Relaxed crystal structures

LiMo2O4 (P-1), relaxed in r2SCAN+U:
{"group": "P-1", "cell": {"a": 2.996, "b": 4.94, "c": 5.056, "alpha": 89.74, "beta": 89.03, "gamma": 88.99}, "sites": [["Li", "1a", 0, 0, 0], ["Mo", "1b", 0, 0, 0.5], ["Mo", "1e", 0.5, 0.5, 0], ["O", "2i", 0.0117, 0.6844, 0.2135], ["O", "2i", 0.4989, 0.8265, 0.7519]]}

MoO2 (Pnma), relaxed in r2SCAN+U:
{"group": "Pnma", "cell": {"a": 9.542, "b": 3.243, "c": 5.04}, "sites": [["Mo", "4c", 0.1426, 0.25, -0.0435], ["O", "4c", 0.2847, 0.25, 0.2419], ["O", "4c", 0.9461, 0.25, 0.8386]]}

MoO2 (C2/m), relaxed in r2SCAN+U:
{"group": "C2/m", "cell": {"a": 14.471, "b": 3.221, "c": 4.778, "beta": 91.82}, "sites": [["Mo", "2a", 0, 0, 0], ["Mo", "4i", 0.3448, 0, 0.4858], ["O", "4i", 0.4391, 0, 0.7926], ["O", "4i", 0.9009, 0, 0.2838], ["O", "4i", 0.2185, 0, 0.3178]]}

LiMo4O8 (Pm), relaxed in r2SCAN+U:
{"group": "Pm", "cell": {"a": 9.884, "b": 3.206, "c": 5.005, "beta": 87.27}, "sites": [["Li", "1b", 0.05, 0.5, 0.58], ["Mo", "1a", 0.1622, 0, 1.0208], ["Mo", "1b", 0.875, 0.5, 0.0208], ["Mo", "1b", 0.3827, 0.5, 0.4977], ["Mo", "1a", 0.6594, 0, 0.5365], ["O", "1a", 0.3087, 0, 0.2975], ["O", "1b", 0.7333, 0.5, 0.7386], ["O", "1b", 0.2336, 0.5, 0.7781], ["O", "1a", 0.7985, 0, 0.2413], ["O", "1a", 0.9812, 0, 0.8087], ["O", "1b", 0.0597, 0.5, 0.2117], ["O", "1b", 0.5706, 0.5, 0.3445], ["O", "1a", 0.4703, 0, 0.6928]]}

LiMo4O8 (P2), relaxed in r2SCAN+U:
{"group": "P2", "cell": {"a": 4.891, "b": 5.662, "c": 5.168, "beta": 89.27}, "sites": [["Li", "1c", 0.5, 0.125, 0], ["Mo", "1a", 0, 0.1471, 0], ["Mo", "1b", 0, 0.8625, 0.5], ["Mo", "1c", 0.5, 0.6464, 0], ["Mo", "1d", 0.5, 0.3696, 0.5], ["O", "2e", 0.2811, 0.38, 0.1585], ["O", "2e", 0.237, 0.1352, 0.6551], ["O", "2e", 0.2508, 0.8843, 0.1622], ["O", "2e", 0.2659, 0.6382, 0.6555]]}

YMo3O6 (R3), relaxed in r2SCAN+U:
{"group": "R3", "cell": {"a": 5.478, "c": 14.633}, "sites": [["Y", "3a", 0, 0, 0.857], ["Mo", "3a", 0, 0, 0.1448], ["Mo", "3a", 0, 0, 0.3436], ["Mo", "3a", 0, 0, 0.6499], ["O", "9b", 0.2818, 0.979, 0.2458], ["O", "9b", 0.6896, 0.9914, 0.7426]]}

LiMo2O4 (P21), relaxed in r2SCAN+U:
{"group": "P2_1", "cell": {"a": 3.191, "b": 10.048, "c": 5.047, "beta": 90.35}, "sites": [["Li", "2a", 0.0224, 0, 0.1878], ["Mo", "2a", 0.0234, 0.827, 0.7554], ["Mo", "2a", 0.4854, 0.6082, 0.26], ["O", "2a", 0.0126, 0.0059, 0.555], ["O", "2a", 0.0146, 0.1795, 0.9766], ["O", "2a", 0.4735, 0.428, 0.0363], ["O", "2a", 0.4924, 0.7542, 0.5536]]}
